Relaxed structures from a DFT study of these cases:
- an O vacancy with 2 N in place of 2 O beside it near the interface of amorphous Al2O3 on amorphous InGaZnO4
- an O vacancy near the interface of amorphous Al2O3 on amorphous InGaZnO4

They can include metastable forms and reference structures, such as a clean host or a free molecule. Learned potentials proposed many of the starting structures, and made any amorphous part.

A periodic cell (Al52Ga20In20N2O155Zn20, charge +1, net moment 1 μB), relaxed in r2SCAN:
269
Lattice="11 0 0 0 11 0 0 0 25.6374" pbc="T T T"
Ga 8.386 3.78 0.11
N 10.891 9.79 0.062
O 7.456 9.33 0.167
In 2.598 3.887 0.515
O 5.715 7.149 0.624
Zn 3.469 0.472 0.747
Zn 6.376 10.691 0.822
O 1.349 7.471 0.897
O 9.108 5.373 0.959
In 3.613 7.481 1.03
O 5.768 3.194 1.132
Ga 5.687 5.264 1.068
O 3.829 5.361 1.298
In 9.216 9.211 1.253
Zn 1.29 9.435 1.387
O 8.981 2.744 1.522
In 0.015 6.022 1.528
O 3.207 9.629 1.5
O 0.222 0.89 1.593
O 2.985 2.148 1.643
Zn 10.891 2.814 1.587
O 5.313 0.311 2.217
O 0.992 4.279 2.19
Ga 5.758 2.074 2.529
O 9.575 7.517 2.53
O 8.704 10.571 2.728
O 6.397 5.546 2.834
Zn 8.385 5.728 2.796
Ga 10.395 0.259 3.102
O 4.324 7.67 3.077
O 0.417 9.646 3.354
Ga 2.876 1.979 3.457
Zn 8.783 2.813 3.456
In 4.194 9.824 3.466
O 0.989 6.61 3.551
O 7.093 1.931 3.781
O 4.6 2.693 3.869
Ga 10.716 7.953 3.946
Zn 4.996 4.714 3.995
Ga 1.337 4.763 4.008
O 9.262 4.551 4.13
O 2.88 0.313 4.171
Zn 2.859 7.079 4.234
In 6.098 7.387 4.288
O 10.091 1.536 4.352
O 1.698 2.938 4.435
O 6.069 9.475 4.356
O 3.182 5.181 4.55
In 7.555 10.928 4.496
Zn 1.538 10.091 4.949
O 7.969 6.994 5.064
O 2.957 8.774 5.12
Ga 5.751 2.407 5.481
O 6.204 4.215 5.497
Zn 0.107 2.674 5.629
O 10.774 8.093 5.734
O 0.801 4.828 5.872
In 8.296 5.041 5.891
O 8.936 10.16 5.857
O 6.727 1.005 6.137
O 5.114 6.803 6.092
In 2.771 3.991 6.352
O 4.16 2.292 6.545
Zn 0.356 6.483 6.717
In 8.771 8.23 6.696
O 1.009 10.68 6.738
In 3.977 8.288 6.919
Zn 2.791 0.852 7.012
O 9.747 2.478 7.12
In 9.957 0.347 7.215
O 1.51 2.453 7.152
Zn 5.669 5.364 7.349
O 4.247 10.386 7.333
O 9.477 6.275 7.361
O 1.878 7.568 7.585
O 7.478 4.46 7.752
O 7.039 8.82 7.82
Ga 0.957 9.165 7.819
In 6.418 10.851 7.829
O 3.994 4.491 7.995
O 10.22 8.972 8.448
In 8.062 2.594 8.529
Ga 4.384 2.699 8.49
O 8.374 0.385 8.61
O 6.056 1.918 8.676
In 0.253 3.052 8.709
Zn 8.554 5.587 8.977
O 3.308 1.184 9.1
O 4.262 8.326 9.059
Ga 3.9 10.229 9.229
O 5.989 6.074 9.28
O 2.005 9.736 9.322
O 10.887 1.021 9.35
O 9.516 3.908 9.609
Zn 2.346 7.647 9.571
In 6.348 8.134 9.655
Zn 1.609 0.517 9.995
O 1.646 3.827 10.025
O 5.631 10.464 9.993
Ga 10.04 8.023 10.067
O 8.384 7.131 10.215
Ga 4.755 5.261 10.344
O 4.556 3.396 10.367
O 0.56 7.053 10.382
In 9.328 0.297 10.583
Zn 6.021 1.525 10.609
O 7.96 1.892 10.749
O 3.247 6.398 10.748
Ga 2.904 2.952 11.144
O 9.852 9.418 11.345
In 1.373 5.417 11.444
O 2.114 1.376 11.636
In 9.267 3.257 11.644
O 3.427 9.319 11.82
Zn 7.521 6.371 11.937
O 5.422 5.912 12.036
Ga 4.26 7.498 12.002
O 5.955 8.44 11.984
Zn 5.12 10.337 12.177
O 5.183 1.266 12.301
O 10.83 4.386 12.377
O 10.137 1.28 12.503
O 2.83 4.203 12.474
O 7.989 4.623 12.45
Ga 0.954 1.262 13.026
Ga 9.871 8.813 13.102
O 8.343 7.717 13.252
Ga 2.317 9.098 13.286
Zn 4.325 4.866 13.413
O 3.259 7.353 13.538
O 0.606 8.103 13.45
Ga 5.947 2.058 13.725
Ga 6.739 8.466 13.778
O 7.803 2.252 13.897
O 1.417 10.699 13.859
O 6.348 10.228 14.033
O 5.836 3.859 14.102
Al 0.085 4.129 14.087
Al 7.747 4.105 14.11
O 0.871 2.564 14.299
O 1.246 5.397 14.407
O 9.539 9.938 14.52
In 9.298 1.057 14.74
O 9.487 4.034 14.88
Al 0.798 7.016 14.858
O 7.43 5.584 15.094
O 3.142 9.298 15.064
O 5.727 7.62 15.197
O 4.084 5.716 15.324
Al 3.749 7.579 15.318
O 5.33 1.45 15.396
O 10.241 7.234 15.631
Al 1.903 10.431 15.602
Al 6.234 10.946 15.642
O 2.985 3.376 15.793
Al 5.782 5.634 15.829
Al 2.391 5.06 15.933
Al 8.678 6.453 16.035
Al 9.786 8.99 16.035
Al 1.299 2.489 16.105
O 2.072 7.024 16.079
O 7.883 0.276 16.224
O 2.161 0.983 16.277
O 8.166 8.21 16.312
O 10.44 1.877 16.352
Al 4.541 2.775 16.369
O 0.443 9.655 16.351
O 0.597 4.176 16.526
Al 9.788 3.574 16.728
O 5.697 4.09 16.827
O 5.569 9.783 16.764
Al 6.471 8.185 16.902
O 8.056 2.84 17.216
O 8.929 5.168 17.257
O 4.117 7.723 17.275
O 6.628 6.356 17.387
Al 7.266 4.357 17.637
Al 7.941 1.178 17.742
O 2.693 10.17 17.681
O 2.581 5.198 17.772
Al 4.2 9.388 17.78
O 4.226 1.917 17.864
Al 2.654 6.928 17.987
Al 2.598 1.039 18.13
O 1.462 2.472 18.134
Al 0.944 9.604 18.064
Al 1.125 4.306 18.421
O 10.15 9.082 18.523
O 6.482 0.586 18.58
O 1.369 7.988 18.592
O 10.232 3.466 18.668
O 6.777 8.498 18.676
O 9.337 0.846 18.776
O 0.814 0.158 18.926
Al 10.891 1.803 18.884
O 0.114 5.741 18.898
Al 7.228 6.791 19.112
Al 9.472 5.051 19.319
Al 10.674 7.438 19.258
Al 5.085 1.53 19.373
O 7.511 4.731 19.373
O 8.946 6.845 19.419
O 4.605 9.413 19.543
Al 9.523 10.315 19.643
Al 6.418 10.02 19.66
O 3.316 6.883 19.816
O 3.358 0.899 19.859
O 1.938 4.152 20.191
O 5.888 6.361 20.237
O 5.944 2.833 20.34
O 7.991 10.275 20.424
Al 4.934 7.819 20.565
O 0.454 1.82 20.656
Al 6.154 4.632 20.74
O 2.176 9.694 20.717
Al 0.985 0.058 20.8
O 5.59 0.367 20.834
Al 3.041 5.378 20.799
O 0.271 7.504 20.941
Al 3.815 10.499 20.901
Al 2.08 7.896 20.99
O 10.436 10.283 21.117
O 9.774 4.894 21.158
O 6.248 8.785 21.334
Al 1.373 3.042 21.447
O 4.406 4.563 21.599
Al 6.511 1.714 21.667
Al 0.254 5.869 21.872
O 2.05 6.253 21.947
O 3.768 8.216 21.855
Al 7.573 9.645 21.996
O 8.214 2.237 22.127
O 7.209 4.79 22.238
Al 8.796 3.944 22.289
O 2.672 2.36 22.49
O 1.093 0.07 22.624
O 0.65 4.121 22.617
O 3.879 10.908 22.719
O 8.973 9.099 22.824
Al 4.11 3.329 22.878
O 7.044 0.1 23.014
O 5.556 2.324 23.035
Al 10.534 10.176 22.965
Al 2.466 0.77 23.348
O 10.754 6.565 23.452
Al 4.244 7.89 23.49
O 5.529 6.743 23.617
Al 8.344 1.295 23.684
Al 6.887 5.719 23.707
Al 5.344 10.862 23.706
Al 9.528 7.77 23.815
O 9.903 0.582 23.999
O 9.34 4.029 24.007
O 5.336 9.167 24.214
Al 0.119 4.09 24.278
O 7.959 7.075 24.265
O 2.903 7.59 24.531
N 10.956 8.827 24.511
O 4.077 3.5 24.63
Al 1.162 7.215 24.699
O 7.515 2.153 24.94
O 2.067 0.568 25.008
Al 5.731 2.636 25.007
Al 6.527 8.01 24.979
O 6.724 4.647 25.11
O 5.185 0.805 25.19
O 1.087 5.288 25.196
O 0.467 2.656 25.254
Al 0.288 0.736 25.408

A periodic cell (Al52Ga20In20N2O155Zn20), relaxed in r2SCAN:
269
Lattice="11 0 0 0 11 0 0 0 25.6374" pbc="T T T"
Ga 8.444 3.753 0.22
O 7.663 9.552 0.327
N 0.228 10.04 0.323
In 2.729 3.938 0.572
O 5.799 7.244 0.627
Zn 6.869 0.259 0.725
Zn 3.625 0.482 0.665
O 1.377 7.611 0.833
O 9.182 5.317 1.043
Ga 5.785 5.358 1.058
In 3.648 7.588 1.08
O 5.852 3.226 1.17
In 0.157 6.023 1.231
O 3.926 5.454 1.324
In 9.481 9.328 1.259
O 3.209 2.156 1.641
Zn 0.025 2.727 1.648
O 9.11 2.658 1.593
O 3.26 9.804 1.647
Zn 1.403 10.147 1.872
O 5.606 0.296 2.214
O 1.048 4.308 2.204
O 0.825 1.128 2.506
O 9.658 7.578 2.492
Ga 5.589 2.102 2.553
O 8.9 10.747 2.724
O 6.469 5.584 2.851
Zn 8.517 5.813 2.86
O 4.373 7.739 3.083
Ga 2.575 1.866 3.364
Ga 10.463 0.345 3.491
Zn 8.715 2.859 3.473
O 1.088 6.659 3.505
In 4.337 9.908 3.488
O 0.437 9.691 3.59
O 7.035 2.013 3.778
O 4.497 2.7 3.915
Zn 5.01 4.682 3.935
Ga 10.786 7.924 3.934
Ga 1.396 4.826 3.975
O 9.287 4.525 4.208
Zn 2.907 7.112 4.216
O 2.986 0.328 4.28
In 6.11 7.359 4.292
O 6.13 9.444 4.422
In 7.507 10.978 4.367
O 1.698 2.995 4.496
O 3.23 5.218 4.557
O 9.963 1.54 4.768
O 7.984 6.954 5.045
Zn 1.677 10.087 5.08
O 3.031 8.758 5.158
Ga 5.694 2.406 5.451
O 6.176 4.22 5.501
Zn 0.067 2.968 5.702
O 10.724 8.041 5.728
O 8.875 10.125 5.733
O 0.834 4.907 5.857
In 8.258 5.018 5.931
O 6.679 0.988 6.079
O 5.142 6.822 6.118
In 2.79 3.975 6.32
O 4.147 2.288 6.592
In 8.757 8.237 6.672
Zn 0.316 6.499 6.764
O 0.927 10.717 6.77
In 9.864 0.547 6.864
Zn 2.748 0.894 7.048
In 3.953 8.251 6.965
O 1.481 2.524 7.213
O 9.727 2.664 7.196
Zn 5.637 5.35 7.34
O 4.213 10.357 7.346
O 9.428 6.253 7.39
O 1.809 7.615 7.616
O 7.413 4.443 7.776
O 7.036 8.816 7.821
In 6.396 10.839 7.769
Ga 0.87 9.22 7.88
O 3.97 4.495 8.009
O 8.415 0.416 8.431
Ga 4.356 2.697 8.519
O 10.153 8.902 8.47
In 8.028 2.591 8.558
O 6.027 1.893 8.677
In 0.22 3.092 8.809
Zn 8.502 5.543 9.005
O 3.303 1.144 9.089
O 4.207 8.293 9.09
Ga 3.867 10.193 9.237
O 5.921 6.08 9.263
O 10.896 1.076 9.394
O 1.954 9.723 9.359
Zn 2.243 7.569 9.588
In 6.312 8.124 9.646
O 9.418 3.884 9.691
O 5.639 10.408 9.943
Zn 1.608 0.535 9.988
O 1.663 3.911 10.031
Ga 9.972 7.931 10.058
O 8.299 7.091 10.216
Ga 4.663 5.258 10.292
In 9.331 0.205 10.424
O 4.495 3.39 10.38
O 0.46 6.937 10.393
Zn 5.973 1.405 10.579
O 7.913 1.736 10.695
O 3.17 6.358 10.767
Ga 2.842 2.995 11.198
O 9.732 9.361 11.265
O 2.127 1.37 11.624
In 1.193 5.333 11.601
In 9.144 3.057 11.701
O 3.413 9.312 11.791
Zn 7.474 6.344 11.945
O 5.401 5.88 11.997
Ga 4.218 7.467 11.956
O 5.92 8.413 11.974
Zn 5.075 10.295 12.226
O 5.149 1.215 12.28
O 10.976 3.634 12.286
O 10.062 0.997 12.499
O 8.095 4.646 12.471
O 2.79 4.177 12.585
Ga 0.875 1.225 12.93
Ga 9.803 8.913 13.056
O 8.312 7.749 13.242
Ga 2.301 9.113 13.264
Zn 4.344 4.854 13.405
O 0.553 8.269 13.373
O 3.243 7.329 13.49
O 0.558 5.602 13.621
Ga 5.929 2.008 13.691
O 7.79 2.191 13.759
Ga 6.69 8.436 13.775
O 1.494 10.731 13.84
O 5.856 3.813 14.045
O 6.283 10.194 14.043
Al 0.055 3.979 14.076
Al 7.72 4.067 14.086
O 0.785 2.357 14.343
O 9.518 9.977 14.527
Al 0.66 6.985 14.602
In 9.332 1.103 14.735
O 9.413 3.802 14.849
O 7.443 5.571 15.071
O 3.093 9.228 15.069
O 5.732 7.595 15.226
O 4.109 5.682 15.337
Al 3.629 7.5 15.296
O 5.338 1.44 15.39
O 10.213 7.251 15.553
Al 1.907 10.424 15.581
Al 6.212 10.921 15.649
O 1.96 6.771 15.729
O 3.052 3.373 15.785
Al 5.802 5.688 15.839
O 0.667 4.246 15.981
Al 2.433 5.031 16.047
Al 8.671 6.488 16.001
Al 9.819 8.985 15.979
Al 1.382 2.491 16.055
O 7.858 0.32 16.195
O 2.219 0.966 16.273
O 8.194 8.242 16.318
Al 4.591 2.76 16.388
O 0.449 9.645 16.354
O 10.512 1.885 16.524
Al 9.801 3.595 16.67
O 5.728 4.104 16.806
O 5.547 9.742 16.774
Al 6.527 8.21 16.912
O 8.076 2.845 17.231
O 8.963 5.185 17.187
O 3.941 7.661 17.254
O 6.644 6.381 17.39
Al 7.292 4.37 17.62
Al 7.906 1.178 17.739
O 2.716 10.13 17.685
O 2.45 5.211 17.825
Al 4.189 9.305 17.802
O 4.255 1.914 17.893
O 1.54 2.582 18.014
Al 2.607 1.022 18.098
Al 0.967 9.55 18.065
Al 2.723 6.872 18.297
O 10.34 3.553 18.509
O 6.483 0.555 18.602
Al 10.887 1.795 18.585
O 1.348 7.915 18.613
O 10.195 9.083 18.604
O 9.318 0.844 18.739
Al 1.178 4.27 18.706
O 6.796 8.512 18.684
O 0.882 0.205 18.765
Al 7.239 6.805 19.136
O 0.179 5.711 19.199
O 7.52 4.729 19.347
Al 9.47 5.017 19.337
Al 5.098 1.524 19.414
O 8.967 6.808 19.376
Al 10.684 7.441 19.373
O 4.577 9.351 19.582
Al 9.49 10.339 19.634
Al 6.407 9.982 19.741
O 3.302 0.864 19.876
O 3.546 6.718 19.856
O 2.021 4.137 20.323
O 6.012 6.41 20.349
O 0.509 1.929 20.388
O 5.961 2.834 20.377
O 8.003 10.208 20.486
Al 1.078 0.216 20.633
Al 4.872 7.757 20.698
O 5.577 0.378 20.838
Al 6.183 4.655 20.792
O 2.115 9.719 20.84
Al 3.8 10.446 20.912
Al 3.039 5.445 20.959
O 10.526 10.444 20.996
O 9.745 4.635 21.088
O 10.929 7.528 21.159
O 6.194 8.82 21.389
Al 1.443 2.896 21.468
O 4.447 4.602 21.612
Al 6.535 1.706 21.707
Al 1.765 8.169 21.839
Al 0.18 5.554 21.856
O 1.867 6.279 21.951
O 3.688 8.185 22.013
Al 7.595 9.574 22.096
O 8.218 2.242 22.163
O 7.209 4.823 22.306
Al 8.767 3.964 22.392
O 1.116 0.532 22.475
O 2.869 2.423 22.46
O 0.631 3.891 22.644
O 3.961 10.86 22.724
O 9.114 9.142 22.801
Al 10.665 10.301 22.751
Al 4.232 3.435 22.929
Al 10.176 7.739 22.867
O 7.09 0.117 23.016
O 5.67 2.414 23.094
Al 2.614 0.847 23.258
O 10.264 6.075 23.277
N 0.691 8.781 23.321
O 5.121 6.394 23.598
Al 4.354 7.925 23.63
Al 8.416 1.34 23.71
Al 6.747 5.834 23.741
Al 5.424 10.811 23.733
O 9.954 0.512 23.927
O 9.325 3.652 24.106
O 7.733 7.199 24.161
O 5.614 9.124 24.168
Al 0.11 3.901 24.316
O 4.142 3.51 24.683
O 3.107 8.332 24.786
O 2.193 0.538 24.898
Al 5.779 2.68 25.034
Al 1.35 8.709 25.038
Al 0.392 0.689 25.097
O 7.533 1.915 25.139
O 6.802 4.612 25.12
O 5.207 0.824 25.159
Al 6.797 8.219 25.195
O 0.384 2.431 25.341
O 1.133 4.952 25.261

A periodic cell (Al52Ga20In20N2O155Zn20, charge +3, net moment 1 μB), relaxed in r2SCAN:
269
Lattice="11 0 0 0 11 0 0 0 25.6374" pbc="T T T"
O 7.522 9.446 0.091
In 2.595 3.88 0.495
Zn 6.991 0.228 0.615
Zn 3.613 0.472 0.715
Ga 8.07 3.583 0.667
O 6.198 7.288 0.892
O 1.187 7.463 0.899
In 3.452 7.484 1.038
O 3.928 5.435 1.126
Ga 5.782 5.412 1.1
O 6.066 3.192 1.212
O 8.965 5.154 1.245
Zn 1.186 9.426 1.416
O 3.18 9.62 1.433
O 0.289 0.821 1.525
In 10.884 5.972 1.526
Zn 10.922 2.757 1.631
O 3.139 2.188 1.668
O 9.039 2.479 1.772
In 7.72 8.58 1.97
O 5.579 0.257 2.202
O 1.008 4.272 2.168
O 8.504 10.518 2.447
Ga 5.713 2.046 2.585
O 9.344 7.408 2.671
Ga 10.224 0.077 2.82
O 6.329 5.455 2.946
O 4.186 7.578 3.038
Zn 8.361 5.621 3.161
O 0.335 9.57 3.294
In 4.232 9.755 3.292
Ga 2.773 1.948 3.451
O 0.863 6.575 3.539
O 6.345 9.053 3.619
Zn 8.856 2.655 3.704
O 7.059 1.979 3.878
O 4.517 2.616 3.904
Ga 10.609 7.942 3.945
O 2.882 0.224 3.99
Ga 1.315 4.734 3.994
Zn 4.95 4.565 4.074
Zn 2.728 7.057 4.222
In 7.331 10.871 4.208
O 10.055 1.155 4.321
O 9.37 4.398 4.314
O 1.552 2.883 4.444
In 5.909 7.144 4.383
O 3.142 5.144 4.532
Zn 1.547 10.114 4.877
O 7.81 6.707 5.124
O 2.943 8.761 5.058
Ga 5.574 2.269 5.53
O 8.624 9.935 5.544
O 6.118 4.062 5.615
O 10.614 8.071 5.734
O 6.131 0.54 5.793
Zn 0.037 3.01 5.795
O 0.844 4.914 5.885
In 8.286 4.783 6.058
O 4.954 6.787 6.185
In 9.759 0.466 6.364
In 2.73 4.016 6.436
O 3.986 2.258 6.593
O 9.352 2.604 6.646
In 8.632 8.108 6.648
O 0.827 10.705 6.636
Zn 0.272 6.524 6.771
In 3.759 8.273 6.967
Zn 2.604 0.89 7.168
O 1.333 2.555 7.28
O 4.022 10.351 7.338
Zn 5.63 5.365 7.44
O 9.427 6.213 7.41
O 1.704 7.681 7.613
In 6.327 10.766 7.691
O 6.995 8.758 7.808
O 7.382 4.425 7.899
Ga 0.792 9.308 7.893
O 3.976 4.463 8.022
O 8.442 0.396 8.06
O 6.068 1.832 8.522
In 8.102 2.517 8.468
Ga 4.395 2.681 8.546
O 10.091 9.013 8.59
In 0.372 3.063 9.071
Zn 8.547 5.493 9.072
O 4.157 8.318 9.083
O 3.295 1.172 9.153
Ga 3.842 10.211 9.244
O 5.903 6.118 9.298
O 1.903 9.756 9.362
O 10.963 1.081 9.545
O 9.474 3.751 9.578
Zn 2.258 7.617 9.618
In 6.279 8.138 9.683
O 5.679 10.401 9.8
In 9.348 10.893 9.924
O 1.893 3.924 10.073
Ga 10.02 7.882 10.134
Zn 1.634 0.463 10.219
O 8.345 7.062 10.225
O 4.67 3.391 10.367
Ga 4.744 5.271 10.421
O 0.527 6.911 10.385
Zn 6.109 1.291 10.508
O 8.07 1.493 10.532
O 3.245 6.425 10.812
Ga 3.048 2.96 11.24
O 9.816 9.378 11.269
In 1.387 5.376 11.629
O 2.218 1.416 11.732
In 9.172 2.84 11.714
O 3.43 9.416 11.82
Zn 7.579 6.308 11.977
Ga 4.27 7.549 11.999
O 5.938 8.524 11.961
O 10.938 3.823 12.116
O 5.491 5.968 12.057
O 5.268 1.274 12.226
O 8.145 4.551 12.381
Zn 5.062 10.373 12.392
O 2.99 4.219 12.542
O 10.199 1.183 12.765
Ga 1.012 1.346 13.101
Ga 9.868 8.942 13.066
O 8.366 7.766 13.201
Ga 2.339 9.19 13.32
O 0.626 8.292 13.396
Zn 4.442 4.928 13.481
O 3.296 7.415 13.529
Ga 6.015 2.079 13.668
O 0.826 5.593 13.727
O 7.878 2.247 13.758
Ga 6.771 8.489 13.757
Al 0.034 4.057 13.866
O 1.554 10.807 13.929
O 6.338 10.247 14.049
O 5.948 3.871 14.063
Al 7.817 4.124 14.066
O 1.041 2.695 14.323
O 9.541 9.97 14.529
Al 0.78 7.026 14.658
In 9.388 1.099 14.77
O 9.539 3.993 14.835
O 7.525 5.639 15.046
O 3.178 9.312 15.105
O 5.807 7.674 15.219
Al 3.748 7.591 15.319
O 5.405 1.503 15.358
O 4.204 5.765 15.35
O 10.306 7.288 15.566
Al 2 10.509 15.659
Al 6.288 10.997 15.653
O 3.126 3.461 15.822
Al 5.902 5.743 15.849
O 2.066 6.861 15.841
Al 8.758 6.524 16.004
Al 9.889 9.026 15.992
Al 1.421 2.602 16.092
Al 2.567 5.109 16.102
O 7.936 0.358 16.213
O 2.264 1.082 16.297
O 8.272 8.272 16.333
O 10.572 1.975 16.38
Al 4.675 2.83 16.369
O 0.769 4.339 16.45
O 0.495 9.753 16.366
Al 9.899 3.659 16.686
O 5.818 4.162 16.807
O 5.628 9.828 16.785
Al 6.593 8.274 16.905
O 8.166 2.908 17.201
O 9.017 5.239 17.226
O 4.06 7.765 17.27
O 6.715 6.444 17.39
Al 7.369 4.408 17.639
Al 8.024 1.254 17.736
O 2.763 10.253 17.68
Al 4.245 9.423 17.783
O 4.335 1.999 17.874
O 2.705 5.285 17.88
Al 2.687 1.139 18.129
O 1.567 2.596 18.133
Al 0.997 9.697 18.073
Al 2.741 6.989 18.175
Al 1.2 4.399 18.453
O 1.423 8.066 18.545
O 6.566 0.674 18.57
O 10.347 3.576 18.622
O 10.237 9.181 18.591
O 6.855 8.579 18.685
O 9.417 0.935 18.775
Al 10.978 1.89 18.832
O 0.912 0.262 18.923
O 0.201 5.845 18.887
Al 7.296 6.872 19.123
Al 9.561 5.15 19.271
Al 10.749 7.536 19.267
Al 5.173 1.627 19.394
O 7.591 4.789 19.38
O 9.019 6.92 19.406
O 4.668 9.45 19.562
Al 6.488 10.113 19.633
Al 9.577 10.418 19.67
O 3.405 0.997 19.863
O 3.341 6.982 19.922
O 1.991 4.292 20.241
O 5.936 6.429 20.228
O 5.984 2.899 20.431
O 8.041 10.355 20.439
O 0.521 1.933 20.633
Al 5.019 7.901 20.634
Al 1.076 0.176 20.79
O 5.631 0.427 20.789
Al 6.208 4.7 20.756
O 2.259 9.777 20.774
Al 3.081 5.487 20.912
Al 3.899 10.608 20.886
O 0.352 7.578 20.958
O 9.867 4.976 21.12
Al 2.144 8.001 21.112
O 10.515 10.416 21.128
Al 1.44 3.135 21.447
O 6.331 8.812 21.412
O 4.478 4.714 21.68
Al 6.564 1.693 21.779
Al 0.293 5.952 21.892
O 3.844 8.229 21.95
Al 7.598 9.791 22.032
O 8.26 2.312 22.093
O 2.083 6.355 22.076
Al 8.83 4.023 22.151
O 7.285 4.921 22.258
O 2.779 2.483 22.464
O 1.171 0.234 22.632
O 0.727 4.205 22.641
O 3.973 10.996 22.711
Al 4.194 3.448 22.911
O 9.018 9.293 22.888
Al 10.58 10.36 22.943
O 6.938 0.179 22.969
O 5.684 2.527 23.105
Al 2.59 0.896 23.307
O 10.703 6.626 23.475
Al 4.254 7.886 23.585
Al 8.767 1.924 23.788
Al 6.973 5.767 23.781
Al 9.564 7.938 23.824
Al 5.378 10.85 23.772
O 9.405 3.702 23.862
O 5.57 6.777 23.908
O 10.044 0.771 24.038
Al 0.126 4.072 24.262
O 8.031 7.153 24.263
O 5.262 9.183 24.327
N 0.128 8.962 24.396
O 2.885 7.548 24.599
O 4.11 3.537 24.684
Al 1.124 7.174 24.68
O 2.27 0.792 24.987
Al 5.759 2.691 24.985
Al 6.58 8.106 24.966
O 7.595 2.065 25.119
O 5.264 0.89 25.209
O 6.762 4.652 25.16
O 0.997 5.316 25.218
Al 0.481 0.827 25.321
O 0.581 2.734 25.326
N 0.354 9.898 25.374
